Relaxed surfaces of LiMgNaSbTlSe4 (P63mc)

Miller indices refer to the conventional cell with roughly a = 4.2 Å, c = 29.9 Å. A slab's termination, or an adsorbate's site, needn't be the most stable one. Unless it was free, the lattice is the bulk crystal's, which may come from another functional.

A (0001) slab (4 Li, 4 Mg, 4 Na, 4 Sb, 16 Se and 4 Tl atoms), relaxed in r2SCAN with the first 26 atoms held:
36
Lattice="4.2124 0 0 0 7.2962 0 0 0 44.6154" pbc="T T F"
Mg 0 2.432 12.149
Mg 2.106 6.08 12.149
Se 0 0 13.059
Se 2.106 3.648 13.059
Na 2.106 1.216 15.066
Na 0 4.864 15.066
Se 0 2.432 16.799
Se 2.106 6.08 16.799
Sb 0 0 18.434
Sb 2.106 3.648 18.434
Se 2.106 1.216 20.008
Se 0 4.864 20.008
Tl 0 2.432 22.308
Tl 2.106 6.08 22.308
Se 2.106 1.216 24.511
Se 0 4.864 24.511
Li 0 0 25.023
Li 2.106 3.648 25.023
Mg 2.106 1.216 27.046
Mg 0 4.864 27.046
Se 0 0 27.957
Se 2.106 3.648 27.957
Na 0 2.432 29.963
Na 2.106 6.08 29.963
Se 2.106 1.216 31.696
Se 0 4.864 31.696
Tl 2.106 1.067 7.735
Se 0 2.382 9.592
Se 2.106 6.122 9.641
Li 2.106 3.719 9.73
Li 0 7.245 10.184
Sb 0 7.166 33.146
Sb 2.106 3.594 33.493
Se 2.106 6.048 34.902
Se 0 2.485 34.975
Tl 0 4.88 36.785

A (10-10) slab (6 Li, 6 Mg, 6 Na, 6 Sb, 24 Se and 6 Tl atoms), relaxed in r2SCAN with the first 34 atoms held:
54
Lattice="4.2124 0 0 0 29.7954 0 0 0 30.6284" pbc="T T F"
Na 2.106 2.001 12.274
Se 2.106 6.943 12.274
Se 2.106 11.446 12.274
Mg 2.106 13.982 12.274
Se 2.106 18.632 12.274
Sb 0 5.369 13.49
Li 0 11.959 13.49
Se 0 14.892 13.49
Sb 0 20.267 13.49
Li 0 26.856 13.49
Se 0 29.79 13.49
Se 2.106 3.734 14.706
Tl 2.106 9.243 14.706
Na 2.106 16.899 14.706
Se 2.106 21.841 14.706
Se 2.106 26.344 14.706
Mg 2.106 28.88 14.706
Na 0 2.001 15.922
Se 0 6.943 15.922
Se 0 11.446 15.922
Mg 0 13.982 15.922
Se 0 18.632 15.922
Tl 0 24.141 15.922
Sb 2.106 5.369 17.138
Li 2.106 11.959 17.138
Se 2.106 14.892 17.138
Sb 2.106 20.267 17.138
Li 2.106 26.856 17.138
Se 2.106 29.79 17.138
Se 0 3.734 18.354
Na 0 16.899 18.354
Se 0 21.841 18.354
Se 0 26.344 18.354
Mg 0 28.88 18.354
Tl 2.106 9.005 7.391
Se 0 11.258 8.476
Se 0 7.059 8.827
Mg 0 13.656 9.102
Li 2.106 11.522 9.804
Se 2.106 14.88 9.8
Sb 2.106 5.558 10.014
Se 0 3.83 11.182
Tl 0 9.257 11.153
Na 0 16.928 11.274
Na 2.106 2.03 19.354
Se 2.106 18.728 19.446
Tl 2.106 24.155 19.475
Sb 0 20.456 20.614
Li 0 26.42 20.825
Se 0 29.778 20.829
Mg 2.106 28.554 21.526
Se 2.106 21.957 21.802
Se 2.106 26.156 22.153
Tl 0 23.903 23.238

A (0001) slab (2 Li, 2 Mg, 2 Na, 2 Sb, 8 Se and 2 Tl atoms), relaxed in r2SCAN with the first 12 atoms held:
18
Lattice="4.2124 0 0 -2.1062 3.6481 0 0 0 42.3154" pbc="T T F"
Mg 0 2.432 12.149
Se 0 0 13.059
Na 2.106 1.216 15.066
Se 0 2.432 16.799
Sb 0 0 18.434
Se 2.106 1.216 20.008
Tl 0 2.432 22.308
Se 2.106 1.216 24.511
Li 0 0 25.023
Mg 2.106 1.216 27.046
Se 0 0 27.957
Na 0 2.432 29.963
Tl 2.106 1.216 7.47
Se 0 2.432 9.589
Li 0 0 10.159
Se 2.106 1.216 31.651
Sb 0 0 33.35
Se 0 2.432 34.812

A (21-30) slab (16 Li, 16 Mg, 16 Na, 16 Sb, 64 Se and 16 Tl atoms), relaxed in r2SCAN with the first 66 atoms held:
144
Lattice="11.1451 0 0 0 29.7954 0 0 0 27.6892" pbc="T T F"
Se 1.592 3.734 11.547
Tl 1.592 9.243 11.547
Na 1.592 16.899 11.547
Se 1.592 21.841 11.547
Se 1.592 26.344 11.547
Mg 1.592 28.88 11.547
Na 3.98 2.001 12.006
Se 3.98 6.943 12.006
Se 3.98 11.446 12.006
Mg 3.98 13.982 12.006
Se 3.98 18.632 12.006
Tl 3.98 24.141 12.006
Sb 6.369 5.369 12.466
Li 6.369 11.959 12.466
Se 6.369 14.892 12.466
Sb 6.369 20.267 12.466
Li 6.369 26.856 12.466
Se 6.369 29.79 12.466
Se 8.757 3.734 12.925
Tl 8.757 9.243 12.925
Na 8.757 16.899 12.925
Se 8.757 21.841 12.925
Se 8.757 26.344 12.925
Mg 8.757 28.88 12.925
Na 0 2.001 13.385
Se 0 6.943 13.385
Se 0 11.446 13.385
Mg 0 13.982 13.385
Se 0 18.632 13.385
Tl 0 24.141 13.385
Sb 2.388 5.369 13.845
Li 2.388 11.959 13.845
Se 2.388 14.892 13.845
Sb 2.388 20.267 13.845
Li 2.388 26.856 13.845
Se 2.388 29.79 13.845
Se 4.776 3.734 14.304
Tl 4.776 9.243 14.304
Na 4.776 16.899 14.304
Se 4.776 21.841 14.304
Se 4.776 26.344 14.304
Mg 4.776 28.88 14.304
Na 7.165 2.001 14.764
Se 7.165 6.943 14.764
Se 7.165 11.446 14.764
Mg 7.165 13.982 14.764
Se 7.165 18.632 14.764
Tl 7.165 24.141 14.764
Sb 9.553 5.369 15.223
Li 9.553 11.959 15.223
Se 9.553 14.892 15.223
Sb 9.553 20.267 15.223
Li 9.553 26.856 15.223
Se 9.553 29.79 15.223
Se 0.796 3.734 15.683
Tl 0.796 9.243 15.683
Na 0.796 16.899 15.683
Se 0.796 21.841 15.683
Se 0.796 26.344 15.683
Mg 0.796 28.88 15.683
Na 3.184 2.001 16.143
Se 3.184 6.943 16.143
Se 3.184 11.446 16.143
Mg 3.184 13.982 16.143
Se 3.184 18.632 16.143
Tl 3.184 24.141 16.143
Tl 2.616 9.51 6.908
Se 4.854 11.478 7.665
Se 4.474 7.358 7.966
Li 7.201 12.161 8.239
Mg 4.891 13.866 8.252
Se 7.184 14.85 8.33
Sb 7.432 5.084 8.727
Tl 9.76 9.247 8.67
Se 9.622 3.7 8.897
Na 9.342 16.816 8.894
Se 0.826 11.373 9.083
Se 0.799 7.039 9.329
Se 0.546 18.392 9.347
Na 0.778 1.758 9.5
Sb 3.173 5.907 9.569
Li 3.289 11.543 9.617
Mg 1.03 13.763 9.645
Se 3.2 15.017 9.73
Li 3.16 26.934 9.722
Se 3.114 29.731 9.697
Se 5.803 3.669 10.14
Tl 5.653 9.263 10.079
Sb 3.287 20.45 10.137
Se 5.614 26.36 10.062
Na 5.709 16.771 10.183
Se 5.5 21.807 10.262
Mg 5.258 28.769 10.433
Se 8.022 11.421 10.486
Tl 7.709 24.206 10.544
Se 7.974 6.91 10.553
Mg 7.95 13.963 10.592
Na 8.181 1.943 10.725
Se 7.962 18.554 10.717
Sb 10.324 19.776 10.978
Sb 10.542 5.293 11.095
Li 10.373 11.859 11.059
Se 10.369 14.83 11.061
Se 10.325 29.688 11.101
Li 10.412 27.084 11.187
Li 5.51 12.186 16.503
Se 5.597 14.79 16.588
Sb 5.379 20.191 16.595
Li 5.548 26.757 16.631
Se 5.552 29.728 16.628
Sb 5.598 4.878 16.711
Se 7.96 3.656 16.973
Na 7.74 16.841 16.964
Tl 8.212 9.308 17.146
Se 7.948 21.808 17.136
Mg 7.972 28.861 17.097
Se 7.9 26.318 17.203
Mg 10.664 13.871 17.256
Se 10.421 6.91 17.427
Na 10.213 1.873 17.506
Se 10.119 18.567 17.549
Sb 1.49 5.552 17.552
Se 10.307 11.462 17.627
Tl 10.269 24.161 17.61
Se 1.576 0.12 17.959
Li 1.617 12.036 17.968
Se 1.662 14.834 17.992
Mg 3.746 28.661 18.044
Sb 1.604 20.805 18.12
Li 1.487 26.441 18.072
Na 3.998 16.655 18.189
Se 4.23 3.495 18.342
Se 3.978 21.937 18.36
Se 3.951 26.271 18.606
Na 6.58 1.919 18.796
Se 6.299 18.598 18.792
Sb 8.49 19.982 18.962
Tl 6.161 24.145 19.019
Mg 11.031 28.764 19.437
Se 8.737 29.748 19.359
Li 8.72 27.058 19.451
Se 0.302 22.256 19.723
Se 11.068 26.375 20.024
Tl 2.16 24.408 20.781

A (10-13) slab (12 Li, 12 Mg, 12 Na, 12 Sb, 48 Se and 12 Tl atoms), relaxed in r2SCAN with the first 44 atoms held:
108
Lattice="8.4249 0 0 2.1062 31.7418 0 0 0 25.0932" pbc="T T F"
Se 4.212 13.979 10.693
Se 8.425 13.979 10.693
Sb 2.106 3.782 10.834
Sb 6.319 3.782 10.834
Se 2.106 17.909 10.841
Se 6.319 17.909 10.841
Se 4.212 21.34 10.806
Se 8.425 21.34 10.806
Se 4.212 1.828 11.412
Se 8.425 1.828 11.412
Li 2.106 26.467 11.394
Li 6.319 26.467 11.394
Se 4.212 9.905 11.788
Se 8.425 9.905 11.788
Na 4.212 31.524 11.956
Na 8.425 31.524 11.956
Se 4.212 25.567 12.359
Se 8.425 25.567 12.359
Se 2.106 29.221 12.406
Se 6.319 29.221 12.406
Na 2.106 15.443 12.527
Na 6.319 15.443 12.527
Sb 4.212 19.024 12.547
Sb 8.425 19.024 12.547
Mg 4.212 12.286 12.663
Mg 8.425 12.286 12.663
Tl 2.106 23.08 12.741
Tl 6.319 23.08 12.741
Li 2.106 9.967 13.106
Li 6.319 9.967 13.106
Mg 4.212 27.947 13.233
Mg 8.425 27.947 13.233
Tl 4.212 6.999 13.312
Tl 8.425 6.999 13.312
Se 2.106 4.421 13.66
Se 6.319 4.421 13.66
Se 2.106 12.721 14.118
Se 6.319 12.721 14.118
Se 2.106 20.082 14.231
Se 6.319 20.082 14.231
Sb 4.212 2.524 14.259
Sb 8.425 2.524 14.259
Se 4.212 16.651 14.266
Se 8.425 16.651 14.266
Se 4.214 18.822 7.637
Se 8.426 18.823 7.637
Sb 8.436 4.5 7.718
Se 2.019 2.957 8.142
Se 6.42 2.973 8.122
Li 4.216 27.982 8.076
Li 8.425 27.982 8.083
Se 2.107 10.97 8.173
Se 6.319 10.954 8.188
Na 4.223 0.823 8.588
Na 8.422 0.828 8.602
Se 2.108 26.871 8.858
Se 6.32 26.86 8.857
Sb 2.116 19.905 9.045
Sb 6.328 19.906 9.046
Se 4.222 30.422 8.953
Se 8.421 30.422 8.965
Li 8.431 10.58 9.276
Li 4.207 10.661 9.281
Na 4.213 16.583 9.293
Na 8.425 16.583 9.293
Tl 4.21 24.579 9.331
Tl 8.43 24.579 9.332
Mg 2.099 12.841 9.692
Mg 6.326 12.834 9.699
Mg 2.112 29.277 9.82
Mg 6.318 29.264 9.823
Tl 2.183 8.292 9.872
Tl 6.243 8.304 9.88
Se 8.437 5.683 10.091
Se 4.181 5.597 10.391
Se 2.129 0.669 14.731
Li 4.214 24.83 14.796
Li 8.426 24.802 14.782
Se 6.32 0.515 15.032
Na 2.248 30.361 15.229
Na 6.19 30.351 15.248
Se 6.364 8.63 15.283
Se 2.067 8.57 15.358
Se 4.208 28.129 15.846
Se 8.421 28.174 15.842
Na 4.216 13.98 15.861
Na 8.424 14 15.857
Sb 2.148 18.03 16.001
Sb 6.359 18.032 16.003
Se 2.105 24.335 15.978
Se 6.322 24.335 15.979
Mg 2.093 11.108 16.216
Mg 6.337 11.111 16.186
Mg 2.081 26.753 16.189
Mg 6.335 26.754 16.19
Tl 4.213 21.765 16.272
Tl 8.425 21.759 16.278
Tl 2.119 5.604 16.483
Li 4.235 9.132 16.501
Tl 6.253 5.549 16.577
Li 8.406 9.155 16.613
Se 4.222 3.153 17.055
Se 8.346 3.233 17.071
Sb 6.316 1.707 17.411
Se 4.22 11.505 17.43
Se 8.422 11.559 17.466
Se 4.219 18.994 17.487
Se 8.431 18.99 17.489
